Relaxed surfaces of SrIr3Ge3 (I4/mmm)

Miller indices refer to the conventional cell with roughly a = 4.2 Å, c = 31.7 Å. A slab's termination, or an adsorbate's site, needn't be the most stable one. Unless it was free, the lattice is the bulk crystal's, which may come from another functional.

A (001) slab (6 Ge, 6 Ir and 2 Sr atoms), relaxed in RPBE:
14
Lattice="4.2216 0 0 0 4.2216 0 0 0 29.083" pbc="T T F"
Ge 0 0 7.8
Ir 2.111 0 9.115
Ir 0 2.111 9.115
Ge 2.111 2.111 10.374
Sr 0 0 11.779
Ge 2.111 2.111 13.225
Ir 2.111 0 14.542
Ir 0 2.111 14.542
Ge 0 0 15.858
Sr 2.111 2.111 17.304
Ge 0 0 18.709
Ir 2.111 0 19.968
Ir 0 2.111 19.968
Ge 2.111 2.111 21.283

A (001) slab with H added as an adsorbate (24 Ge, 1 H, 24 Ir and 8 Sr atoms), relaxed in RPBE with the first 32 atoms held:
57
Lattice="8.4433 0 0 0 8.4433 0 0 0 29.083" pbc="T T F"
Ge 0 0 6.55
Ge 4.222 0 6.55
Ge 0 4.222 6.55
Ge 4.222 4.222 6.55
Ir 2.111 0 7.865
Ir 6.332 0 7.865
Ir 0 2.111 7.865
Ir 4.222 2.111 7.865
Ir 2.111 4.222 7.865
Ir 6.332 4.222 7.865
Ir 0 6.332 7.865
Ir 4.222 6.332 7.865
Ge 2.111 2.111 9.124
Ge 6.332 2.111 9.124
Ge 2.111 6.332 9.124
Ge 6.332 6.332 9.124
Sr 0 0 10.529
Sr 4.222 0 10.529
Sr 0 4.222 10.529
Sr 4.222 4.222 10.529
Ge 2.111 2.111 11.975
Ge 6.332 2.111 11.975
Ge 2.111 6.332 11.975
Ge 6.332 6.332 11.975
Ir 2.111 0 13.292
Ir 6.332 0 13.292
Ir 0 2.111 13.292
Ir 4.222 2.111 13.292
Ir 2.111 4.222 13.292
Ir 6.332 4.222 13.292
Ir 0 6.332 13.292
Ir 4.222 6.332 13.292
Ge 0.001 0.001 14.606
Ge 4.22 0.001 14.606
Ge 0.001 4.22 14.606
Ge 4.22 4.22 14.606
Sr 2.111 2.111 16.093
Sr 6.332 2.111 16.055
Sr 2.111 6.332 16.055
Sr 6.332 6.332 16.099
Ge 0.013 0.013 17.522
Ge 4.209 0.013 17.522
Ge 0.013 4.209 17.522
Ge 4.209 4.209 17.522
Ir 6.332 0.02 18.763
Ir 4.249 2.111 18.81
Ir 8.416 2.111 18.81
Ir 2.111 4.249 18.81
Ir 6.332 4.202 18.763
Ir 0.02 6.332 18.763
Ir 4.202 6.332 18.763
Ir 2.111 8.416 18.81
Ge 2.111 2.111 20.066
Ge 6.332 6.332 20.064
Ge 6.332 2.111 20.153
Ge 2.111 6.332 20.153
H 2.111 2.111 21.62

A (001) slab with H added as an adsorbate (24 Ge, 1 H, 24 Ir and 8 Sr atoms), relaxed in RPBE with the first 32 atoms held:
57
Lattice="8.4433 0 0 0 8.4433 0 0 0 29.083" pbc="T T F"
Ge 0 0 6.55
Ge 4.222 0 6.55
Ge 0 4.222 6.55
Ge 4.222 4.222 6.55
Ir 2.111 0 7.865
Ir 6.332 0 7.865
Ir 0 2.111 7.865
Ir 4.222 2.111 7.865
Ir 2.111 4.222 7.865
Ir 6.332 4.222 7.865
Ir 0 6.332 7.865
Ir 4.222 6.332 7.865
Ge 2.111 2.111 9.124
Ge 6.332 2.111 9.124
Ge 2.111 6.332 9.124
Ge 6.332 6.332 9.124
Sr 0 0 10.529
Sr 4.222 0 10.529
Sr 0 4.222 10.529
Sr 4.222 4.222 10.529
Ge 2.111 2.111 11.975
Ge 6.332 2.111 11.975
Ge 2.111 6.332 11.975
Ge 6.332 6.332 11.975
Ir 2.111 0 13.292
Ir 6.332 0 13.292
Ir 0 2.111 13.292
Ir 4.222 2.111 13.292
Ir 2.111 4.222 13.292
Ir 6.332 4.222 13.292
Ir 0 6.332 13.292
Ir 4.222 6.332 13.292
Ge -0.001 0.001 14.601
Ge 4.222 0.002 14.604
Ge 4.222 4.221 14.608
Ge 8.441 4.221 14.604
Sr 2.102 2.113 16.077
Sr 6.334 2.109 16.079
Sr 2.112 6.331 16.081
Sr 6.33 6.342 16.077
Ge -0.001 0.001 17.503
Ge 4.244 0.014 17.495
Ge 4.217 4.226 17.503
Ge 8.43 4.199 17.495
Ir 2.129 0.001 18.754
Ir 4.208 2.108 18.762
Ir 2.093 4.209 18.767
Ir 6.335 4.235 18.762
Ir 4.234 6.35 18.767
Ir 8.442 6.314 18.754
Ir 6.345 0.006 18.865
Ir 8.438 2.098 18.865
H 7.694 0.749 19.787
Ge 2.136 2.107 20.132
Ge 2.111 6.332 20.076
Ge 6.336 6.307 20.132
Ge 6.197 2.247 20.23

A (001) slab with CO added as an adsorbate (1 C, 24 Ge, 24 Ir, 1 O and 8 Sr atoms), relaxed in RPBE with the first 32 atoms held:
58
Lattice="8.4433 0 0 0 8.4433 0 0 0 29.083" pbc="T T F"
Ge 0 0 6.55
Ge 4.222 0 6.55
Ge 0 4.222 6.55
Ge 4.222 4.222 6.55
Ir 2.111 0 7.865
Ir 6.332 0 7.865
Ir 0 2.111 7.865
Ir 4.222 2.111 7.865
Ir 2.111 4.222 7.865
Ir 6.332 4.222 7.865
Ir 0 6.332 7.865
Ir 4.222 6.332 7.865
Ge 2.111 2.111 9.124
Ge 6.332 2.111 9.124
Ge 2.111 6.332 9.124
Ge 6.332 6.332 9.124
Sr 0 0 10.529
Sr 4.222 0 10.529
Sr 0 4.222 10.529
Sr 4.222 4.222 10.529
Ge 2.111 2.111 11.975
Ge 6.332 2.111 11.975
Ge 2.111 6.332 11.975
Ge 6.332 6.332 11.975
Ir 2.111 0 13.292
Ir 6.332 0 13.292
Ir 0 2.111 13.292
Ir 4.222 2.111 13.292
Ir 2.111 4.222 13.292
Ir 6.332 4.222 13.292
Ir 0 6.332 13.292
Ir 4.222 6.332 13.292
Ge 0.001 0 14.602
Ge 4.221 0 14.605
Ge 4.225 4.222 14.609
Ge 8.441 4.222 14.607
Sr 2.109 2.071 16.075
Sr 6.335 2.074 16.088
Sr 2.109 6.372 16.075
Sr 6.335 6.369 16.088
Ge 4.263 4.222 17.433
Ge 8.41 4.222 17.421
Ge 0.077 0 17.635
Ge 4.123 0 17.615
Ir 2.116 4.222 18.591
Ir 6.32 0 18.772
Ir 4.216 2.138 18.798
Ir 0.019 2.162 18.796
Ir 6.34 4.222 18.758
Ir 0.019 6.281 18.796
Ir 4.216 6.305 18.798
Ir 2.075 0 19.232
Ge 6.341 2.121 20.095
Ge 6.341 6.322 20.095
Ge 2.16 2.416 20.217
Ge 2.16 6.028 20.217
C 1.59 0 21.05
O 1.269 0 22.173

A (001) slab with CO added as an adsorbate (1 C, 24 Ge, 24 Ir, 1 O and 8 Sr atoms), relaxed in RPBE with the first 32 atoms held:
58
Lattice="8.4433 0 0 0 8.4433 0 0 0 29.083" pbc="T T F"
Ge 0 0 6.55
Ge 4.222 0 6.55
Ge 0 4.222 6.55
Ge 4.222 4.222 6.55
Ir 2.111 0 7.865
Ir 6.332 0 7.865
Ir 0 2.111 7.865
Ir 4.222 2.111 7.865
Ir 2.111 4.222 7.865
Ir 6.332 4.222 7.865
Ir 0 6.332 7.865
Ir 4.222 6.332 7.865
Ge 2.111 2.111 9.124
Ge 6.332 2.111 9.124
Ge 2.111 6.332 9.124
Ge 6.332 6.332 9.124
Sr 0 0 10.529
Sr 4.222 0 10.529
Sr 0 4.222 10.529
Sr 4.222 4.222 10.529
Ge 2.111 2.111 11.975
Ge 6.332 2.111 11.975
Ge 2.111 6.332 11.975
Ge 6.332 6.332 11.975
Ir 2.111 0 13.292
Ir 6.332 0 13.292
Ir 0 2.111 13.292
Ir 4.222 2.111 13.292
Ir 2.111 4.222 13.292
Ir 6.332 4.222 13.292
Ir 0 6.332 13.292
Ir 4.222 6.332 13.292
Ge 0 0 14.609
Ge 4.222 0 14.609
Ge 0 4.222 14.609
Ge 4.222 4.222 14.609
Sr 2.111 2.111 16.065
Sr 6.333 2.111 16.065
Sr 2.111 6.333 16.065
Sr 6.333 6.333 16.065
Ge 0 0 17.479
Ge 4.222 0 17.479
Ge 0 4.222 17.479
Ge 4.222 4.222 17.479
Ir 2.111 0 18.737
Ir 6.333 0 18.737
Ir 0 2.111 18.737
Ir 4.222 2.111 18.737
Ir 2.111 4.222 18.737
Ir 6.333 4.222 18.737
Ir 0 6.333 18.737
Ir 4.222 6.333 18.737
Ge 2.111 2.111 20.059
Ge 6.332 2.111 20.059
Ge 2.111 6.332 20.059
Ge 6.333 6.333 20.06
C 0.755 0.755 24.225
O 8.393 8.393 24.254

A (001) slab (24 Ge, 24 Ir and 8 Sr atoms), relaxed in RPBE with the first 32 atoms held:
56
Lattice="8.4433 0 0 0 8.4433 0 0 0 29.083" pbc="T T F"
Ge 0 0 6.55
Ge 4.222 0 6.55
Ge 0 4.222 6.55
Ge 4.222 4.222 6.55
Ir 2.111 0 7.865
Ir 6.332 0 7.865
Ir 0 2.111 7.865
Ir 4.222 2.111 7.865
Ir 2.111 4.222 7.865
Ir 6.332 4.222 7.865
Ir 0 6.332 7.865
Ir 4.222 6.332 7.865
Ge 2.111 2.111 9.124
Ge 6.332 2.111 9.124
Ge 2.111 6.332 9.124
Ge 6.332 6.332 9.124
Sr 0 0 10.529
Sr 4.222 0 10.529
Sr 0 4.222 10.529
Sr 4.222 4.222 10.529
Ge 2.111 2.111 11.975
Ge 6.332 2.111 11.975
Ge 2.111 6.332 11.975
Ge 6.332 6.332 11.975
Ir 2.111 0 13.292
Ir 6.332 0 13.292
Ir 0 2.111 13.292
Ir 4.222 2.111 13.292
Ir 2.111 4.222 13.292
Ir 6.332 4.222 13.292
Ir 0 6.332 13.292
Ir 4.222 6.332 13.292
Ge 0.001 0 14.609
Ge 4.221 0 14.609
Ge 0.001 4.222 14.608
Ge 4.221 4.222 14.608
Sr 2.111 2.111 16.075
Sr 6.333 2.111 16.079
Sr 2.111 6.333 16.075
Sr 6.333 6.332 16.079
Ge 0.001 0 17.5
Ge 4.221 0 17.5
Ge 0.002 4.222 17.502
Ge 4.22 4.222 17.502
Ir 2.112 0 18.76
Ir 6.333 0 18.759
Ir 0 2.11 18.759
Ir 4.224 2.111 18.759
Ir 2.111 4.222 18.763
Ir 6.333 4.222 18.758
Ir 0 6.333 18.759
Ir 4.224 6.333 18.759
Ge 2.111 2.107 20.08
Ge 6.334 2.111 20.079
Ge 2.111 6.336 20.08
Ge 6.334 6.333 20.079
